Relaxed surfaces of In3Hf12Bi3Cs (P-3m1)

Miller indices refer to the conventional cell with roughly a = 6.2 Å, c = 28.1 Å. A slab's termination, or an adsorbate's site, needn't be the most stable one. Unless it was free, the lattice is the bulk crystal's, which may come from another functional.

A (02-23) slab (24 Bi, 8 Cs, 96 Hf and 24 In atoms), relaxed in r2SCAN+rVV10 with the first 74 atoms held:
152
Lattice="6.221 0 0 -3.1105 58.544 0 0 0 26.0941" pbc="T T F"
Bi 3.11 47.599 11.013
Cs 0 14.275 11.242
Bi 3.11 20.878 11.214
Hf 0 20.98 11.177
Hf -1.549 50.255 11.188
Hf 1.549 50.255 11.188
Hf 1.545 23.704 11.342
Hf 4.675 23.704 11.342
Hf 3.11 52.972 11.326
In 0 52.909 11.356
In 0 26.368 11.506
Hf 3.11 26.36 11.513
Hf -1.551 55.63 11.506
Hf 1.551 55.63 11.506
Hf 1.558 29.044 11.673
Hf 4.663 29.044 11.673
Hf 0 58.315 11.668
In 3.11 58.316 11.671
Hf 1.552 2.459 11.832
Hf 4.669 2.459 11.832
Hf 0 31.732 11.837
In 3.11 31.731 11.834
Hf 0 5.143 11.992
In 3.11 5.135 11.999
Hf -1.551 34.417 11.999
Hf 1.551 34.417 11.999
In 0 37.138 12.149
Hf 1.565 7.799 12.163
Hf 4.656 7.799 12.163
Hf 3.11 37.075 12.179
Hf 3.11 10.523 12.328
Bi 0 10.625 12.291
Cs 3.11 17.228 12.263
Hf -1.549 39.792 12.317
Hf 1.549 39.792 12.317
Bi 3.11 42.448 12.492
Bi 0 48.139 12.726
Bi 3.11 13.379 13.368
Bi 0 19.071 13.602
Hf 1.562 21.727 13.777
Hf 4.659 21.727 13.777
Cs 0 44.291 13.831
Bi 3.11 50.894 13.803
Hf 0 50.996 13.766
Hf 0 24.443 13.915
In 3.11 24.381 13.945
Hf -1.545 53.72 13.932
Hf 1.545 53.72 13.932
Hf 1.559 27.102 14.095
Hf 4.662 27.102 14.095
In 0 56.384 14.095
Hf 3.11 56.376 14.102
Hf 1.552 0.516 14.262
Hf 4.669 0.516 14.262
In 0 29.788 14.26
Hf 3.11 29.786 14.257
In 0 3.203 14.423
Hf 3.11 3.204 14.426
Hf -1.552 32.475 14.421
Hf 1.552 32.475 14.421
Hf 1.559 5.888 14.588
Hf 4.662 5.888 14.588
Hf 0 35.159 14.582
In 3.11 35.15 14.589
In 3.11 8.61 14.738
Hf 0 8.547 14.768
Hf -1.565 37.814 14.752
Hf 1.565 37.814 14.752
Hf 1.562 11.264 14.906
Hf 4.659 11.264 14.906
Hf 3.11 40.539 14.917
Bi 0 40.64 14.88
Cs 3.11 47.243 14.852
Bi 0 13.92 15.081
Bi 0 11.766 8.297
Bi 0 49.631 8.33
Bi 3.11 17.89 8.394
In 0 23.014 8.619
Hf 1.607 20.475 8.652
Hf 4.614 20.475 8.652
Cs 3.11 42.552 8.675
Hf 3.11 49.547 8.777
In 3.11 54.891 8.805
Hf 3.11 23.108 8.897
Hf -1.582 52.237 8.861
Hf 1.582 52.237 8.861
Hf 1.545 25.697 8.98
Hf 4.676 25.697 8.98
In 3.11 28.342 8.98
Hf 0 54.882 8.992
In 3.11 1.701 9.146
Hf 0 28.341 9.176
Hf -1.555 57.559 9.162
Hf 1.555 57.559 9.162
Hf 0 1.697 9.326
Hf -1.555 30.981 9.33
Hf 1.555 30.981 9.33
In 0 33.673 9.295
In 0 7.055 9.45
Bi 3.11 12.261 9.373
Hf 1.546 4.366 9.478
Hf 4.675 4.366 9.478
Hf 3.11 33.652 9.476
Hf 3.11 7.01 9.644
Bi 3.11 38.97 9.582
Cs 0 45.957 9.637
Bi 0 18.12 9.695
Hf -1.528 36.289 9.669
Hf 1.528 36.289 9.669
Hf 1.556 9.66 9.76
Hf 4.665 9.66 9.76
Hf 0 39.065 9.839
Bi 0 41.887 10.721
Bi 3.11 19.632 15.373
Hf 3.11 22.454 16.255
Hf -1.554 51.859 16.334
Hf 1.554 51.859 16.334
Hf 1.583 25.229 16.425
Hf 4.638 25.229 16.425
Bi 3.11 43.399 16.399
Cs 3.11 15.562 16.457
Bi 0 22.548 16.512
Hf 0 54.509 16.451
Hf 0 27.867 16.619
In 3.11 54.464 16.645
Hf -1.565 57.153 16.616
Hf 1.565 57.153 16.616
Bi 0 49.258 16.721
Hf 0 1.278 16.768
In 3.11 27.846 16.799
Hf -1.555 30.538 16.764
Hf 1.555 30.538 16.764
In 3.11 1.273 16.949
Hf 1.556 3.96 16.932
Hf 4.665 3.96 16.932
Hf 3.11 33.178 16.918
Hf 3.11 6.637 17.102
In 0 33.177 17.114
Hf -1.565 35.821 17.114
Hf 1.565 35.821 17.114
Hf 1.528 9.282 17.233
Hf 4.693 9.282 17.233
Hf 0 38.411 17.197
In 0 6.628 17.289
Hf 0 11.972 17.318
Cs 0 18.967 17.42
Hf -1.504 41.044 17.442
Hf 1.504 41.044 17.442
In 3.11 38.505 17.475
Bi 0 43.628 17.701
Bi 3.11 11.888 17.765
Bi 3.11 49.752 17.797

A (02-21) slab (24 Bi, 8 Cs, 96 Hf and 24 In atoms), relaxed in r2SCAN+rVV10 with the first 76 atoms held:
152
Lattice="6.221 0 0 -3.1105 56.526 0 0 0 30.2982" pbc="T T F"
Bi 0 45.408 12.655
Hf 3.11 6.625 12.771
In 0 6.692 12.754
Hf 0 24.733 12.835
In 3.11 24.742 12.829
Hf -1.565 34.886 12.754
Hf 1.565 34.886 12.754
Hf -1.551 52.995 12.828
Hf 1.551 52.995 12.828
Cs 0 41.422 13.036
Hf 1.549 9.27 13.405
Hf 4.672 9.27 13.405
Hf 3.11 37.534 13.416
Bi 0 37.641 13.398
Hf 1.552 27.342 13.484
Hf 4.669 27.342 13.484
Hf 0 55.605 13.479
In 3.11 55.605 13.482
Bi 3.11 17.184 13.553
Hf 1.552 1.691 14.133
Hf 4.669 1.691 14.133
Bi 3.11 11.849 14.064
In 0 29.954 14.134
Hf 3.11 29.955 14.138
Hf 1.549 19.763 14.212
Hf 4.672 19.763 14.212
Bi 3.11 47.918 14.218
Hf 0 48.025 14.201
Cs 3.11 44.137 14.58
Hf 0 4.3 14.782
In 3.11 4.291 14.787
Hf 3.11 22.408 14.846
Hf -1.559 32.564 14.789
Hf 1.559 32.564 14.789
In 0 22.341 14.863
Hf -1.545 50.673 14.862
Hf 1.545 50.673 14.862
Bi 3.11 40.152 14.962
Bi 0 17.401 15.336
Hf 1.565 6.88 15.436
Hf 4.656 6.88 15.436
In 3.11 35.212 15.435
Hf 1.551 24.989 15.51
Hf 4.67 24.989 15.51
Hf 0 35.145 15.453
In 0 53.262 15.511
Hf 3.11 53.253 15.516
Cs 0 13.416 15.718
Hf 3.11 9.528 16.097
Bi 0 9.635 16.08
Hf -1.562 37.79 16.087
Hf 1.562 37.79 16.087
Hf 0 27.598 16.161
In 3.11 27.599 16.164
Bi 0 45.704 16.234
Hf -1.558 55.862 16.166
Hf 1.558 55.862 16.166
Bi 0 40.369 16.745
In 0 1.948 16.816
Hf 3.11 1.948 16.819
Hf -1.558 30.211 16.814
Hf 1.558 30.211 16.814
Bi 3.11 19.912 16.9
Hf 0 20.019 16.882
Hf -1.562 48.283 16.893
Hf 1.562 48.283 16.893
Cs 3.11 16.131 17.262
Hf 1.559 4.558 17.47
Hf 4.662 4.558 17.47
Hf 1.545 22.667 17.544
Hf 4.675 22.667 17.544
In 0 32.811 17.469
Hf 3.11 32.82 17.464
Hf 0 50.928 17.527
In 3.11 50.861 17.545
Bi 3.11 12.145 17.644
Bi 0 16.947 8.22
Bi 0 47.696 8.627
Hf 1.505 19.431 8.965
Hf 4.716 19.431 8.965
Hf 3.11 47.604 9.019
In 3.11 21.943 9.39
Bi 3.11 16.909 9.552
Hf 0 22.002 9.648
Hf -1.564 50.183 9.611
Hf 1.564 50.183 9.611
Cs 3.11 12.459 10.086
In 3.11 52.785 10.051
Hf 1.565 24.538 10.222
Hf 4.656 24.538 10.222
Hf 0 52.766 10.224
In 0 27.146 10.71
Bi 3.11 45.273 10.755
Hf 3.11 27.111 10.9
Hf -1.559 55.342 10.881
Hf 1.559 55.342 10.881
In 3.11 1.459 11.355
Hf 0 1.423 11.539
Hf 3.11 19.444 11.528
Hf -1.555 29.685 11.534
Hf 1.555 29.685 11.534
Hf -1.525 47.81 11.547
Hf 1.525 47.81 11.547
Bi 0 19.43 11.561
Cs 0 15.61 11.862
In 3.11 32.342 12.001
Hf 1.547 4.021 12.176
Hf 4.674 4.021 12.176
Hf 1.555 22.163 12.181
Hf 4.666 22.163 12.181
Hf 0 32.298 12.178
In 0 50.384 12.201
Hf 3.11 50.388 12.172
Bi 0 11.571 12.336
Bi 3.11 45.982 17.962
Hf 0 7.165 18.126
In 3.11 7.169 18.098
Hf 3.11 25.255 18.12
Hf -1.556 35.39 18.117
Hf 1.556 35.39 18.117
Hf -1.563 53.532 18.122
Hf 1.563 53.532 18.122
In 0 25.211 18.297
Cs 3.11 41.943 18.436
Bi 3.11 38.123 18.737
Hf 1.586 9.743 18.751
Hf 4.635 9.743 18.751
Hf 1.556 27.868 18.764
Hf 4.665 27.868 18.764
Hf 0 38.109 18.77
Hf 3.11 56.13 18.759
In 0 56.094 18.943
Hf 1.552 2.211 19.417
Hf 4.669 2.211 19.417
Hf 0 30.442 19.398
Bi 0 12.28 19.543
In 3.11 30.407 19.588
Hf 3.11 4.787 20.075
Hf -1.546 33.015 20.076
Hf 1.546 33.015 20.076
In 0 4.768 20.247
Cs 0 45.094 20.213
Hf 1.547 7.37 20.688
Hf 4.674 7.37 20.688
Hf 3.11 35.551 20.65
Bi 0 40.644 20.746
In 0 35.61 20.908
Hf 0 9.949 21.279
Hf -1.605 38.122 21.333
Hf 1.605 38.122 21.333
Bi 3.11 9.857 21.671
Bi 3.11 40.606 22.078
